Relaxed point defects in CuGaSnS4 (I-4)

Each is one defect in a periodic cell, named by the atoms that it adds and removes. Nearby atoms may have rearranged, and its site needn't be the most stable one. Unless it was free, the lattice is the bulk crystal's, which may come from another functional.

P in place of one S atom (Cu8Ga8PS31Sn8, charge +1), loosely relaxed in r2SCAN:
56
Lattice="-10.6946 0 0 0 -10.6946 0 -5.3473 -5.3473 10.681" pbc="T T T"
Cu -5.345 -10.682 0.036
Cu -5.361 -5.33 0.021
Ga -8.012 -2.66 0.027
Ga -2.723 -2.675 0.021
P -10.004 -8.891 0.926
S -0.732 -7.265 1.091
S -3.886 -9.451 1.339
S -6.813 -6.569 1.319
S -9.261 -4.072 1.343
S -3.942 -4.085 1.348
S -6.792 -1.232 1.34
S -1.488 -1.242 1.317
Sn -5.324 -7.979 2.615
Sn -10.727 -2.651 2.648
Sn -5.354 -2.646 2.696
Sn -9.963 -8.527 3.357
S -9.321 -11.907 4.036
S -6.74 -9.429 3.979
S -3.92 -6.573 3.999
S -12.159 -4.061 4.006
S -3.934 -11.908 4.053
S -9.239 -6.364 4.093
S -6.76 -4.067 4.06
S -12.038 -9.429 4.196
Cu -8.061 -13.349 5.342
Cu -13.354 -7.959 5.34
Cu -8.108 -8.044 5.266
Ga -5.359 -5.367 5.332
Cu -2.715 -13.364 5.352
Ga -5.348 -10.678 5.356
Ga -10.788 -5.266 5.375
Ga -10.749 -10.826 5.475
S -6.6 -12.098 6.643
S -4.121 -9.204 6.615
S -6.62 -6.826 6.622
S -9.446 -9.343 6.694
S -11.959 -6.713 6.696
S -9.514 -3.869 6.668
S -4.138 -3.942 6.654
S -11.974 -12.19 6.762
Sn -8.148 -5.439 7.908
Sn -13.337 -10.573 7.951
Sn -7.97 -10.708 8.069
Sn -13.402 -5.308 8.052
S -6.68 -14.727 9.174
S -14.756 -12.01 9.206
S -11.933 -9.232 9.388
S -14.785 -6.758 9.413
S -9.497 -6.795 9.382
S -12.01 -14.607 9.464
S -9.352 -12.102 9.493
S -6.609 -9.287 9.469
Ga -7.948 -13.508 10.626
Ga -13.431 -13.234 10.62
Cu -15.938 -10.689 10.643
Cu -5.472 -5.378 10.606

P in place of one S atom (Cu8Ga8PS31Sn8, charge +3), loosely relaxed in r2SCAN:
56
Lattice="-10.6946 0 0 0 -10.6946 0 -5.3473 -5.3473 10.681" pbc="T T T"
Cu -10.692 -5.376 0.003
Cu -5.335 -10.672 0.103
S -3.868 -9.44 1.339
S -1.298 -6.749 1.309
S -9.231 -4.106 1.251
S -3.876 -4.12 1.322
S -6.775 -1.275 1.309
S -6.762 -6.527 1.39
S -0.89 -11.444 1.631
P -9.644 -10.516 2.054
Sn -5.26 -7.99 2.676
Sn -10.574 -2.762 2.704
Sn -5.344 -2.672 2.663
Sn -10.787 -8.23 2.832
S -3.915 -11.922 3.968
S -9.308 -11.636 3.974
S -6.767 -9.394 3.951
S -9.331 -6.663 3.986
S -3.903 -6.504 4.019
S -6.777 -4.136 3.956
S -12.103 -4.023 4.024
S -12.332 -9.372 4.284
Ga -5.354 -10.665 5.247
Cu -2.69 -13.323 5.32
Cu -8.031 -8.023 5.303
Ga -10.715 -5.388 5.288
Ga -5.358 -5.333 5.324
Ga -10.843 -10.555 5.484
Cu -2.81 -7.857 5.503
Cu -7.831 -2.843 5.461
S -6.526 -12.114 6.599
S -6.601 -6.766 6.621
S -9.494 -3.894 6.565
S -4.146 -3.859 6.615
S -11.976 -12.1 6.701
S -9.422 -9.233 6.689
S -4.27 -9.206 6.66
S -11.937 -6.705 6.698
Sn -8.009 -10.762 7.929
Sn -13.444 -10.579 7.911
Sn -13.403 -5.258 7.946
Sn -8.026 -5.309 7.902
S -14.719 -6.84 9.238
S -6.603 -14.598 9.288
S -11.944 -9.281 9.325
S -9.501 -6.648 9.336
S -11.889 -14.674 9.389
S -14.724 -12.09 9.353
S -9.398 -12.141 9.365
S -6.636 -9.306 9.364
Cu -5.59 -5.65 10.226
Ga -12.893 -12.945 10.305
Ga -8.406 -8.311 10.293
Cu -10.696 -10.722 10.645
Ga -13.322 -8.014 10.629
Ga -7.991 -13.389 10.68

P in place of one S atom (Cu8Ga8PS31Sn8, atomic moments summing to 0.6 μB), loosely relaxed in r2SCAN:
56
Lattice="-10.6946 0 0 0 -10.6946 0 -5.3473 -5.3473 10.681" pbc="T T T"
Ga -8.018 -8.063 0.015
Ga -2.66 -7.997 0.034
Cu -0.014 -5.363 0.005
Ga -8.007 -2.683 0
P -9.282 -9.578 1.244
S -3.924 -9.425 1.316
S -6.767 -6.596 1.291
S -1.424 -6.603 1.349
S -9.27 -4.081 1.311
S -3.928 -4.107 1.318
S -6.772 -1.251 1.3
S -1.465 -1.289 1.332
Sn -10.65 -8.063 2.655
Sn -5.348 -7.993 2.658
Sn -10.687 -2.674 2.682
Sn -5.345 -2.67 2.665
S -3.941 -11.933 4.025
S -6.762 -9.416 4.026
S -9.284 -6.585 4.036
S -3.943 -6.581 4.038
S -12.102 -4.079 4.05
S -6.759 -4.085 4.034
S -9.296 -11.934 4.053
S -12.12 -9.41 4.064
Cu -8.021 -13.363 5.339
Cu -2.68 -13.345 5.336
Ga -10.72 -10.669 5.346
Ga -5.354 -10.685 5.33
Cu -8.02 -7.997 5.342
Cu -2.697 -7.998 5.348
Ga -10.686 -5.352 5.335
Ga -5.348 -5.336 5.344
S -6.591 -12.1 6.649
S -11.945 -12.096 6.663
S -9.444 -9.269 6.652
S -4.118 -9.272 6.653
S -11.938 -6.756 6.652
S -6.585 -6.754 6.665
S -9.441 -3.928 6.656
S -4.105 -3.916 6.65
Sn -13.388 -10.693 8.013
Sn -8.02 -10.686 8.002
Sn -13.339 -5.314 7.991
Sn -8.018 -5.341 8.012
S -11.916 -14.586 9.323
S -14.742 -6.793 9.329
S -6.594 -14.621 9.41
S -14.773 -12.113 9.391
S -9.409 -12.124 9.368
S -11.955 -9.274 9.369
S -6.611 -9.274 9.383
S -9.428 -6.759 9.381
Cu -5.376 -5.45 10.641
Cu -10.707 -16.017 10.659
Cu -10.686 -10.705 10.659
Ga -8.041 -8.047 10.676

P in place of one S atom (Cu8Ga8PS31Sn8, charge +2, atomic moments summing to 0.8 μB), loosely relaxed in r2SCAN:
56
Lattice="-10.6946 0 0 0 -10.6946 0 -5.3473 -5.3473 10.681" pbc="T T T"
Cu -5.345 -10.678 0.033
Cu -5.382 -5.324 0.021
Ga -8.023 -2.655 0.031
Ga -2.724 -2.665 0.015
P -10.051 -8.843 0.95
S -0.749 -7.247 1.091
S -3.878 -9.438 1.328
S -6.828 -6.565 1.32
S -3.943 -4.089 1.341
S -6.787 -1.228 1.339
S -1.494 -1.226 1.329
S -9.263 -4.065 1.364
Sn -5.317 -7.973 2.621
Sn -5.355 -2.652 2.701
Sn -10.734 -2.642 2.666
Sn -9.923 -8.585 3.414
S -9.326 -11.893 4.047
S -3.932 -11.913 4.046
S -6.741 -9.431 3.965
S -3.908 -6.567 3.991
S -12.162 -4.06 4.009
S -9.252 -6.377 4.07
S -6.77 -4.072 4.052
S -12.039 -9.438 4.201
Cu -8.055 -13.345 5.337
Ga -5.345 -10.681 5.347
Cu -13.351 -7.958 5.337
Cu -8.097 -8.04 5.27
Ga -5.364 -5.374 5.318
Cu -2.717 -13.364 5.356
Ga -10.784 -5.278 5.368
Ga -10.769 -10.835 5.499
S -6.594 -12.101 6.641
S -4.13 -9.2 6.609
S -6.618 -6.838 6.614
S -4.156 -3.937 6.644
S -9.46 -9.33 6.699
S -11.962 -6.719 6.696
S -9.515 -3.867 6.66
S -11.982 -12.21 6.785
Sn -13.358 -10.579 7.936
Sn -8.142 -5.438 7.885
Sn -7.968 -10.697 8.042
Sn -13.413 -5.305 8.022
S -6.682 -14.702 9.155
S -14.782 -12.012 9.212
S -11.964 -9.226 9.376
S -9.489 -6.79 9.372
S -14.792 -6.732 9.426
S -12.023 -14.62 9.467
S -9.36 -12.081 9.472
S -6.611 -9.28 9.46
Ga -7.965 -13.491 10.594
Ga -13.427 -13.227 10.598
Cu -15.943 -10.66 10.649
Cu -5.492 -5.358 10.607

P in place of one S atom (Cu16Ga16PS63Sn16, charge -1), relaxed in r2SCAN:
112
Lattice="0 -10.6946 -10.681 -10.6946 0 -10.681 10.6946 0 -10.681" pbc="T T T"
S -1.407 -9.404 -27.992
Ga -0.031 -10.671 -26.717
S -4.103 -9.286 -25.385
S 1.248 -9.28 -25.395
S -1.246 -6.756 -25.388
Sn -7.999 -10.684 -24.022
S -1.272 -9.274 -22.667
S 4.08 -9.279 -22.666
S -6.592 -9.245 -22.707
S -4.077 -6.762 -22.676
S 1.274 -6.764 -22.668
S -1.266 -3.923 -22.665
Cu -5.361 -10.677 -21.384
Ga -2.684 -8.024 -21.362
Ga 2.681 -8.016 -21.363
Cu 0.005 -5.343 -21.368
Ga -2.676 -2.675 -21.357
Cu -10.62 -10.674 -21.332
Ga -8.07 -8.11 -21.29
S 1.425 -9.427 -20.056
S 6.777 -9.431 -20.06
S -6.756 -6.593 -20.085
S -1.426 -6.609 -20.057
S -1.43 -1.267 -20.065
P -9.147 -9.634 -19.989
S -3.93 -9.428 -20.047
S 3.924 -6.608 -20.045
S -3.918 -4.089 -20.048
S 1.425 -4.074 -20.049
Sn -10.594 -8.116 -18.776
Sn -5.379 -8.003 -18.709
Sn -0.002 -8.018 -18.692
Sn 5.365 -8.021 -18.694
Sn -5.342 -2.68 -18.686
Sn -0.007 -2.66 -18.693
S -6.758 -9.437 -17.319
S -1.403 -9.442 -17.321
S 3.951 -9.437 -17.327
S -9.302 -6.591 -17.328
S -3.942 -6.609 -17.329
S 1.405 -6.601 -17.323
S 6.752 -6.59 -17.317
S -6.751 -4.101 -17.321
S -1.41 -4.099 -17.328
S 3.937 -4.085 -17.331
S -3.932 -1.253 -17.326
S 1.392 -1.27 -17.294
Ga -5.346 -10.682 -16.028
Cu -8.03 -8.005 -16.033
Cu -2.675 -8.022 -16.024
Cu 2.675 -8.022 -16.025
Cu 8.011 -8.007 -16.013
Ga -10.683 -5.362 -16.037
Ga -5.34 -5.355 -16.019
Ga 0.001 -5.341 -16.015
Ga 5.336 -5.339 -16.021
Cu -2.67 -2.675 -16.021
Cu 2.678 -2.677 -16.011
Ga -5.344 -0.004 -16.018
S -4.11 -9.273 -14.709
S 1.25 -9.285 -14.709
S -6.591 -6.758 -14.703
S -1.242 -6.763 -14.71
S 4.102 -6.756 -14.713
S -9.457 -3.932 -14.706
S -4.096 -3.94 -14.705
S 1.246 -3.935 -14.703
S 6.59 -3.931 -14.71
S -6.595 -1.417 -14.72
S -1.245 -1.41 -14.702
S 4.107 -1.404 -14.71
Sn -8.017 -5.336 -13.358
Sn 8.028 -5.342 -13.36
Sn -2.679 -0.007 -13.351
Sn 2.666 0.001 -13.36
Sn -2.671 -10.666 -13.336
Sn -2.669 -5.356 -13.346
Sn 2.66 -5.365 -13.337
S -1.243 -9.294 -11.952
S -4.064 -6.787 -11.983
S 1.282 -6.776 -11.971
S -6.606 -3.936 -11.97
S -1.254 -3.943 -11.981
S 4.083 -3.917 -12
S -9.426 -1.446 -12.032
S -4.081 -1.427 -11.974
S 1.268 -1.421 -11.98
S 6.614 -1.426 -11.991
Ga -2.626 -8.001 -10.65
Cu -5.329 -5.361 -10.682
Cu -0.003 -5.381 -10.667
Cu 5.358 -5.333 -10.705
Ga -8.028 -2.661 -10.692
Ga -2.664 -2.687 -10.684
Ga 2.68 -2.681 -10.68
Cu -0.005 -0.001 -10.686
Cu 5.35 -0.005 -10.686
S -3.898 -4.103 -9.364
S 1.429 -4.092 -9.375
S -1.426 -1.269 -9.368
S 3.925 -1.266 -9.364
S -6.778 -1.25 -9.375
S -1.435 -6.603 -9.315
Sn -5.344 -2.675 -8.031
Sn 0.005 -2.682 -8.012
S -3.942 -1.25 -6.652
S -1.406 -4.083 -6.635
S 1.41 -1.252 -6.647
Cu -2.68 -2.664 -5.343
Cu 2.668 -2.681 -5.347
Ga 0.006 -0.004 -5.332
S -1.26 -1.399 -4.025
